Relaxed structures: I4/mmm Rb2CaH4(001) on Pnma Sr3SiO(010)

5 cells of Rb2CaH4(001) on 2 of Sr3SiO(010), with [2-10] along [10-1]; the film is strained by +1.0% and +0.8% in the plane and −0.1% along its normal. The learned potential PET-MAD placed the film on the substrate, for up to three pairs of terminations. DFT then relaxed up to 6 Å on each side of the interface, with the rest of the substrate held and the rest of the film rigid, and the same atoms of each slab alone.

The interface (15 Ca, 60 H, 20 O, 30 Rb, 20 Si and 60 Sr atoms), relaxed in r2SCAN+rVV10:
205
Lattice="7.1072 7.1204 0 -7.1072 7.1204 0 0 0 60.48" pbc="T T F"
O -3.48 3.911 7.041
O 3.628 3.911 7.041
Sr -1.616 5.002 7.24
Sr -1.616 12.123 7.24
Sr -5.08 5.37 7.292
Sr 2.027 5.37 7.292
Sr -3.637 9.924 9.081
Sr 3.47 9.924 9.081
Sr -0.094 0.596 9.352
Si 0.224 3.663 9.417
Si -3.275 6.901 9.384
Si 3.832 6.901 9.384
Sr -0.094 7.717 9.352
Si 0.224 10.783 9.417
Sr -1.59 5.107 11.509
Sr -5.116 5.496 11.496
Sr 1.991 5.497 11.496
Sr -1.59 12.227 11.509
O 0.019 0.048 11.824
O 0.019 7.168 11.824
O -3.54 10.628 11.891
O 3.568 10.628 11.891
Sr 1.601 1.992 12.173
Sr -1.988 8.699 12.168
Sr 5.12 8.699 12.168
Sr 1.601 9.113 12.173
Si -0.117 3.535 14.368
Sr -3.509 3.958 14.368
Sr 3.598 3.958 14.368
Sr 0.044 6.723 14.368
Si -3.671 7.145 14.368
Si 3.437 7.145 14.368
Si -0.117 10.656 14.368
Sr 0.044 13.843 14.368
Sr 1.6 1.958 16.592
Sr -1.954 8.722 16.592
Sr 5.154 8.722 16.592
Sr 1.6 9.079 16.592
O 0 0 16.882
O -3.554 3.56 16.882
O 3.554 3.56 16.882
O 0 7.12 16.882
Sr -1.6 5.162 17.172
Sr -5.154 5.519 17.172
Sr 1.954 5.519 17.172
Sr -1.6 12.282 17.172
Sr -0.044 0.398 19.396
Si 0.117 3.585 19.396
Si -3.437 7.096 19.396
Si 3.671 7.096 19.396
Sr -0.044 7.518 19.396
Sr -3.598 10.283 19.396
Sr 3.509 10.283 19.396
Si 0.117 10.705 19.396
Sr -1.6 5.162 21.62
Sr -5.154 5.519 21.62
Sr 1.954 5.519 21.62
Sr -1.6 12.282 21.62
O 0 0 21.91
O -3.554 3.56 21.91
O 3.554 3.56 21.91
O 0 7.12 21.91
Sr 1.6 1.958 22.2
Sr -1.954 8.722 22.2
Sr 5.154 8.722 22.2
Sr 1.6 9.079 22.2
Si -0.117 3.535 24.425
Sr -3.509 3.958 24.425
Sr 3.598 3.958 24.425
Sr 0.044 6.723 24.425
Si -3.671 7.145 24.425
Si 3.437 7.145 24.425
Si -0.117 10.656 24.425
Sr 0.044 13.843 24.425
Sr 1.64 1.873 26.602
Sr 1.693 9.043 26.592
Sr 5.222 8.801 26.661
Sr -1.924 8.807 26.834
O 3.502 3.543 26.916
O -3.569 3.581 26.918
O -0.003 7.152 26.939
Sr 1.827 5.398 26.965
O 0.024 14.215 27.028
Sr -1.741 5.269 27.22
Sr -1.668 12.3 27.279
Sr -5.191 5.435 27.374
Si 3.536 7.072 28.955
Si -0.069 3.523 29.125
Sr 0.356 7.433 29.364
Sr -0.042 0.438 29.513
Sr 2.989 3.411 29.534
Si 0.107 10.683 29.476
Sr 3.644 10.055 29.596
Si -3.379 7.121 29.696
Sr -1.464 5.032 31.475
Sr -1.897 9.398 31.688
O -3.284 3.763 31.846
O 3.622 3.878 31.801
Sr 3.868 6.102 31.77
Sr 1.866 12.003 31.752
Rb 1.666 3.16 33.505
H -0.835 5.235 34.022
H 3.502 6.752 34.144
H -6.555 7.563 34.105
Rb 4.618 9.516 34.059
H -1.969 9.166 34.18
H 1.666 11.134 34.192
Rb -3.645 6.594 34.422
Rb 0.684 7.993 34.364
Rb -0.95 12.197 34.516
H -0.193 2.965 36.319
H -4.423 8.643 36.338
Ca 0.522 0.837 36.402
H -3.001 4.454 36.352
Ca -0.826 5.111 36.379
Ca 3.389 6.547 36.427
H 2.674 8.718 36.378
Ca -2.297 9.387 36.435
H 4.148 4.421 36.451
H 1.241 5.943 36.453
H -1.582 7.241 36.461
H 5.524 7.205 36.501
H -0.164 10.114 36.485
Ca 1.958 10.868 36.453
H 1.256 12.974 36.579
Rb 1.972 3.703 38.582
Rb -3.714 6.551 38.582
Rb 0.55 7.975 38.582
Rb 4.815 9.399 38.582
Rb -0.871 12.247 38.582
H 0.55 0.854 38.706
H -0.871 5.127 38.706
H 3.393 6.551 38.706
H -2.293 9.399 38.706
H 1.972 10.823 38.706
H 1.972 3.703 41.455
H -3.714 6.551 41.455
H 0.55 7.975 41.455
H 4.815 9.399 41.455
H -0.871 12.247 41.455
Rb 0.55 0.854 41.578
Rb -0.871 5.127 41.578
Rb 3.393 6.551 41.578
Rb -2.293 9.399 41.578
Rb 1.972 10.823 41.578
H -0.161 2.99 43.754
Ca 1.972 3.703 43.754
H -3.003 4.415 43.754
H 4.104 4.415 43.754
H 1.261 5.839 43.754
Ca -3.714 6.551 43.754
H -1.582 7.263 43.754
H 5.525 7.263 43.754
Ca 0.55 7.975 43.754
H -4.425 8.687 43.754
H 2.682 8.687 43.754
Ca 4.815 9.399 43.754
H -0.161 10.111 43.754
Ca -0.871 12.247 43.754
H 1.261 12.959 43.754
Rb 0.55 0.854 45.929
Rb -0.871 5.127 45.929
Rb 3.393 6.551 45.929
Rb -2.293 9.399 45.929
Rb 1.972 10.823 45.929
H 1.972 3.703 46.052
H -3.714 6.551 46.052
H 0.55 7.975 46.052
H 4.815 9.399 46.052
H -0.871 12.247 46.052
H 0.55 0.854 48.801
H -0.871 5.127 48.801
H 3.393 6.551 48.801
H -2.293 9.399 48.801
H 1.972 10.823 48.801
Rb 1.972 3.703 48.925
Rb -3.714 6.551 48.925
Rb 0.55 7.975 48.925
Rb 4.815 9.399 48.925
Rb -0.871 12.247 48.925
Ca 0.547 0.858 51.097
H -0.162 2.996 51.075
H -3.004 4.413 51.078
H 4.102 4.42 51.075
Ca -0.875 5.131 51.097
H 1.26 5.838 51.078
Ca 3.39 6.555 51.097
H -1.584 7.268 51.075
H 5.525 7.262 51.078
H -4.425 8.686 51.078
H 2.68 8.692 51.075
Ca -2.296 9.403 51.097
H -0.161 10.11 51.078
Ca 1.968 10.827 51.097
H 1.259 12.964 51.075
Rb 1.973 3.698 53.275
Rb -3.713 6.546 53.275
Rb 0.551 7.97 53.275
Rb 4.816 9.394 53.275
Rb -0.87 12.242 53.275
H 0.547 0.853 53.382
H -0.875 5.125 53.382
H 3.389 6.549 53.382
H -2.296 9.398 53.382
H 1.968 10.822 53.382

The strained slab of I4/mmm Rb2CaH4(001) alone (15 Ca, 60 H and 30 Rb atoms), relaxed in r2SCAN+rVV10:
105
Lattice="7.1072 7.1204 0 -7.1072 7.1204 0 0 0 33.6" pbc="T T F"
H 0.542 0.865 7.171
H -0.88 5.138 7.171
H 3.384 6.562 7.171
H -2.301 9.41 7.171
H 1.963 10.834 7.171
Rb 1.96 3.721 7.276
Rb -3.726 6.569 7.276
Rb 0.538 7.993 7.276
Rb 4.803 9.417 7.276
Rb -0.883 12.265 7.276
Ca 0.537 0.875 9.457
H -0.173 3.012 9.479
H -3.017 4.431 9.479
H 4.091 4.436 9.479
Ca -0.884 5.147 9.457
H 1.248 5.855 9.479
Ca 3.38 6.571 9.457
H -1.595 7.285 9.479
H 5.512 7.279 9.479
H -4.438 8.703 9.479
H 2.67 8.709 9.479
Ca -2.306 9.419 9.457
H -0.174 10.127 9.479
Ca 1.958 10.843 9.457
H 1.248 12.981 9.479
Rb 1.959 3.723 11.629
Rb -3.726 6.571 11.629
Rb 0.538 7.995 11.629
Rb 4.802 9.419 11.629
Rb -0.883 12.267 11.629
H 0.538 0.874 11.752
H -0.883 5.147 11.752
H 3.381 6.571 11.752
H -2.305 9.419 11.752
H 1.959 10.843 11.752
H 1.959 3.723 14.502
H -3.726 6.571 14.502
H 0.538 7.995 14.502
H 4.802 9.419 14.502
H -0.883 12.267 14.502
Rb 0.538 0.874 14.625
Rb -0.883 5.147 14.625
Rb 3.381 6.571 14.625
Rb -2.305 9.419 14.625
Rb 1.959 10.843 14.625
H -0.173 3.011 16.8
Ca 1.959 3.723 16.8
H -3.016 4.435 16.8
H 4.092 4.435 16.8
H 1.249 5.859 16.8
Ca -3.726 6.571 16.8
H -1.594 7.283 16.8
H 5.513 7.283 16.8
Ca 0.538 7.995 16.8
H -4.437 8.707 16.8
H 2.67 8.707 16.8
Ca 4.802 9.419 16.8
H -0.173 10.131 16.8
Ca -0.883 12.267 16.8
H 1.249 12.979 16.8
Rb 0.538 0.874 18.976
Rb -0.883 5.147 18.976
Rb 3.381 6.571 18.976
Rb -2.305 9.419 18.976
Rb 1.959 10.843 18.976
H 1.959 3.723 19.099
H -3.726 6.571 19.099
H 0.538 7.995 19.099
H 4.802 9.419 19.099
H -0.883 12.267 19.099
H 0.538 0.874 21.848
H -0.883 5.147 21.848
H 3.381 6.571 21.848
H -2.305 9.419 21.848
H 1.959 10.843 21.848
Rb 1.959 3.723 21.971
Rb -3.726 6.571 21.971
Rb 0.538 7.995 21.971
Rb 4.802 9.419 21.971
Rb -0.883 12.267 21.971
Ca 0.535 0.878 24.144
H -0.175 3.016 24.122
H -3.016 4.434 24.125
H 4.09 4.44 24.122
Ca -0.887 5.151 24.144
H 1.248 5.858 24.125
Ca 3.377 6.575 24.144
H -1.596 7.288 24.122
H 5.512 7.282 24.125
H -4.438 8.706 24.125
H 2.668 8.712 24.122
Ca -2.308 9.423 24.144
H -0.173 10.13 24.125
Ca 1.956 10.847 24.144
H 1.247 12.984 24.122
Rb 1.961 3.718 26.322
Rb -3.725 6.566 26.322
Rb 0.539 7.99 26.322
Rb 4.804 9.414 26.322
Rb -0.882 12.262 26.322
H 0.534 0.873 26.429
H -0.887 5.145 26.429
H 3.377 6.569 26.429
H -2.308 9.418 26.429
H 1.956 10.842 26.429
